Relaxed structures: P63/mmc Hf(0001) on Cmcm LaRh(010)

15 cells of Hf(0001) on 8 of LaRh(010), with [2-750] along [10-1]; the film is strained by −0.3% and −0.9% in the plane and +0.2% along its normal. The learned potential PET-MAD placed the film on the substrate, for up to three pairs of terminations. DFT then relaxed up to 6 Å on each side of the interface, with the rest of the substrate held and the rest of the film rigid, and the same atoms of each slab alone.

The interface (Hf75La32Rh32), relaxed in r2SCAN+rVV10:
139
Lattice="7.9319 8.1957 0 -7.9319 8.1957 0 0 0 34.56" pbc="T T F"
La -1.988 5.126 6.521
La 1.978 5.126 6.521
La -5.954 9.224 6.521
La -1.988 9.224 6.521
La 1.978 9.224 6.521
La 5.944 9.224 6.521
La -1.988 13.322 6.521
La 1.978 13.322 6.521
Rh -0.012 3.072 7.095
Rh -3.978 7.17 7.095
Rh -0.012 7.17 7.095
Rh 3.954 7.17 7.095
Rh -3.978 11.267 7.095
Rh -0.012 11.267 7.095
Rh 3.954 11.267 7.095
Rh -0.012 15.365 7.095
Rh -0.001 1.025 9.1
Rh -3.966 5.122 9.1
Rh -0.001 5.122 9.1
Rh 3.966 5.122 9.1
Rh -3.966 9.22 9.1
Rh 0 9.22 9.1
Rh 3.965 9.22 9.1
Rh 0 13.318 9.1
La -1.988 3.076 9.623
La 1.978 3.076 9.623
La -5.954 7.174 9.623
La -1.988 7.174 9.623
La 1.978 7.174 9.623
La 5.944 7.174 9.623
La -1.988 11.272 9.623
La 1.978 11.272 9.623
La 3.94 5.159 12.066
La 0.016 13.363 12.065
La -0.006 0.998 12.155
La -0.004 5.046 12.214
La -3.967 5.054 12.199
La 3.962 9.201 12.159
La -3.946 9.328 12.179
La -0.009 9.336 12.191
Rh -1.989 7.128 12.638
Rh -5.929 7.196 12.654
Rh 1.971 7.195 12.665
Rh -1.991 2.86 12.823
Rh 1.972 2.92 12.928
Rh 1.987 11.211 12.9
Rh -1.979 11.355 12.865
Rh 5.949 6.494 13.465
La -3.719 7.45 15.053
La -0.235 7.455 15.053
Rh 5.963 8.939 15.148
La -0.038 2.883 15.213
La 3.435 7.349 15.178
La 4.024 11.077 15.211
La -3.876 11.893 15.184
La -0.081 11.89 15.189
La 0.545 15.54 15.174
Rh -5.408 9.542 15.941
Rh 1.464 9.55 15.932
Rh -1.979 9.796 15.887
Rh -1.976 5.178 16.257
Rh 1.232 5.265 16.267
Rh 2.747 13.458 16.267
Rh -1.974 14.308 16.323
Hf 5.957 9.72 17.887
Hf -3.592 9.672 18.004
Hf -0.36 9.671 18.002
Hf -5.218 7.039 18.121
Hf -1.975 7.007 18.108
Hf 1.265 7.038 18.124
Hf -1.976 12.351 18.063
Hf 1.161 1.511 18.167
Hf -3.561 4.269 18.216
Hf -0.392 4.27 18.216
Hf 2.752 4.263 18.172
Hf 2.82 9.706 18.167
Hf 1.228 12.459 18.172
Hf 4.407 6.949 18.267
Hf -0.426 15.145 18.269
Hf -0.426 0.644 20.606
Hf -1.976 3.315 20.607
Hf 1.209 3.363 20.647
Hf -3.55 6.135 20.616
Hf -0.402 6.134 20.617
Hf 2.757 6.096 20.636
Hf 4.407 8.839 20.605
Hf -5.15 8.86 20.625
Hf -1.976 8.869 20.585
Hf 1.198 8.86 20.625
Hf -3.554 11.545 20.616
Hf -0.398 11.544 20.616
Hf 2.771 11.558 20.647
Hf 1.224 14.291 20.636
Hf -1.976 14.226 20.687
Hf 1.197 1.531 23.147
Hf -3.562 4.263 23.147
Hf -0.389 4.263 23.147
Hf 2.783 4.263 23.147
Hf -5.149 6.995 23.147
Hf -1.976 6.995 23.147
Hf 1.197 6.995 23.147
Hf 4.37 6.995 23.147
Hf -3.562 9.727 23.147
Hf -0.389 9.727 23.147
Hf 2.783 9.727 23.147
Hf 5.956 9.727 23.147
Hf -1.976 12.459 23.147
Hf 1.197 12.459 23.147
Hf -0.389 15.191 23.147
Hf -0.396 0.631 25.711
Hf -1.982 3.363 25.711
Hf 1.191 3.363 25.711
Hf -3.568 6.095 25.711
Hf -0.396 6.095 25.711
Hf 2.777 6.095 25.711
Hf -5.155 8.827 25.711
Hf -1.982 8.827 25.711
Hf 1.191 8.827 25.711
Hf 4.364 8.827 25.711
Hf -3.568 11.559 25.711
Hf -0.396 11.559 25.711
Hf 2.777 11.559 25.711
Hf -1.982 14.29 25.711
Hf 1.191 14.29 25.711
Hf 1.187 1.529 28.14
Hf -3.572 4.261 28.14
Hf -0.4 4.261 28.14
Hf 2.773 4.261 28.14
Hf -5.159 6.993 28.14
Hf -1.986 6.993 28.14
Hf 1.187 6.993 28.14
Hf 4.359 6.993 28.14
Hf -3.572 9.725 28.14
Hf -0.4 9.725 28.14
Hf 2.773 9.725 28.14
Hf 5.946 9.725 28.14
Hf -1.986 12.457 28.14
Hf 1.187 12.457 28.14
Hf -0.4 15.188 28.14

The strained slab of P63/mmc Hf(0001) alone (Hf75), relaxed in r2SCAN+rVV10:
75
Lattice="7.9319 8.1957 0 -7.9319 8.1957 0 0 0 23.04" pbc="T T F"
Hf 1.2 1.573 6.582
Hf -3.56 4.304 6.582
Hf -0.386 4.304 6.582
Hf 2.786 4.304 6.581
Hf -5.146 7.036 6.581
Hf -1.973 7.036 6.581
Hf 1.2 7.036 6.581
Hf 4.373 7.036 6.582
Hf -3.559 9.768 6.582
Hf -0.386 9.768 6.582
Hf 2.786 9.768 6.582
Hf 5.959 9.768 6.581
Hf -1.973 12.5 6.581
Hf 1.2 12.5 6.581
Hf -0.387 15.231 6.582
Hf -0.387 0.67 8.944
Hf -1.973 3.402 8.944
Hf 1.2 3.402 8.944
Hf -3.559 6.134 8.944
Hf -0.387 6.134 8.944
Hf 2.786 6.134 8.944
Hf -5.146 8.866 8.944
Hf -1.973 8.866 8.944
Hf 1.2 8.866 8.944
Hf 4.373 8.866 8.944
Hf -3.559 11.598 8.944
Hf -0.387 11.598 8.944
Hf 2.786 11.598 8.945
Hf -1.973 14.329 8.945
Hf 1.2 14.33 8.944
Hf 1.201 1.58 11.52
Hf -3.558 4.312 11.52
Hf -0.385 4.312 11.52
Hf 2.788 4.312 11.52
Hf -5.144 7.044 11.52
Hf -1.971 7.044 11.52
Hf 1.201 7.044 11.52
Hf 4.374 7.044 11.52
Hf -3.558 9.775 11.52
Hf -0.385 9.775 11.52
Hf 2.788 9.775 11.52
Hf 5.961 9.775 11.52
Hf -1.971 12.507 11.52
Hf 1.201 12.507 11.52
Hf -0.385 15.239 11.52
Hf -0.391 0.679 14.084
Hf -1.977 3.411 14.084
Hf 1.195 3.411 14.084
Hf -3.564 6.143 14.084
Hf -0.391 6.143 14.084
Hf 2.782 6.143 14.084
Hf -5.15 8.875 14.084
Hf -1.977 8.875 14.084
Hf 1.195 8.875 14.084
Hf 4.368 8.875 14.084
Hf -3.564 11.607 14.084
Hf -0.391 11.607 14.084
Hf 2.782 11.607 14.084
Hf -1.977 14.339 14.084
Hf 1.195 14.339 14.084
Hf 1.191 1.577 16.513
Hf -3.568 4.309 16.513
Hf -0.395 4.309 16.513
Hf 2.777 4.309 16.513
Hf -5.154 7.041 16.513
Hf -1.982 7.041 16.513
Hf 1.191 7.041 16.513
Hf 4.364 7.041 16.513
Hf -3.568 9.773 16.513
Hf -0.395 9.773 16.513
Hf 2.778 9.773 16.513
Hf 5.95 9.773 16.513
Hf -1.982 12.505 16.513
Hf 1.191 12.505 16.513
Hf -0.395 15.237 16.513
